Relaxed structures: Fm-3m Al(110) on Fm-3m Co2MnGe(110)

2 cells of Al(110) on 1 of Co2MnGe(110), with [001] along [1-10]; the film is strained by +0.8% and +0.8% in the plane and −0.4% along its normal. The learned potential PET-MAD placed the film on the substrate, for up to three pairs of terminations. DFT then relaxed up to 6 Å on each side of the interface, with the rest of the substrate held and the rest of the film rigid, and the same atoms of each slab alone.

The interface (Al18Co12Ge6Mn6), relaxed in r2SCAN+rVV10:
42
Lattice="4.0087 0 0 0 5.6692 0 0 0 38.4" pbc="T T F"
Ge 2.004 0 7.68
Co 0 1.417 7.68
Mn 2.004 2.835 7.68
Co 0 4.252 7.68
Mn 0 0 9.684
Co 2.004 1.417 9.684
Ge 0 2.835 9.684
Co 2.004 4.252 9.684
Ge 2.004 0 11.689
Co 0 1.417 11.689
Mn 2.004 2.835 11.689
Co 0 4.252 11.689
Mn 0 0 13.686
Co 2.004 1.412 13.693
Ge 0 2.834 13.702
Co 2.004 4.257 13.693
Ge 2.005 0 15.708
Co 0 1.387 15.718
Mn 2.005 2.834 15.668
Co 0 4.282 15.719
Ge 0 2.834 17.613
Co 2.005 1.462 17.73
Co 2.005 4.207 17.73
Mn 0 0 17.828
Al 2.005 2.833 19.704
Al 2.005 5.667 19.659
Al 0.001 1.407 21.01
Al 0.001 4.256 21.012
Al 2.005 2.831 22.467
Al 2.005 5.666 22.45
Al 0.001 1.413 23.857
Al 0.001 4.247 23.858
Al 2.006 2.829 25.336
Al 2.006 5.664 25.336
Al 4.008 1.409 26.767
Al 4.008 4.244 26.767
Al 2.005 2.825 28.128
Al 2.005 5.659 28.128
Al 0 1.4 29.595
Al 0 4.234 29.595
Al 2.005 2.815 30.892
Al 2.005 5.65 30.892

The strained slab of Fm-3m Al(110) alone (Al18), relaxed in r2SCAN+rVV10:
18
Lattice="4.0087 0 0 0 5.6692 0 0 0 25.6" pbc="T T F"
Al 2.01 2.825 7.149
Al 2.01 5.66 7.149
Al 0.005 1.408 8.434
Al 0.005 4.243 8.434
Al 2.01 2.827 9.918
Al 2.01 5.661 9.918
Al 0.005 1.41 11.312
Al 0.005 4.245 11.312
Al 2.01 2.83 12.793
Al 2.01 5.665 12.793
Al 0.004 1.41 14.224
Al 0.004 4.244 14.224
Al 2.009 2.825 15.585
Al 2.009 5.66 15.585
Al 0.004 1.401 17.052
Al 0.004 4.235 17.052
Al 2.009 2.816 18.349
Al 2.009 5.651 18.349
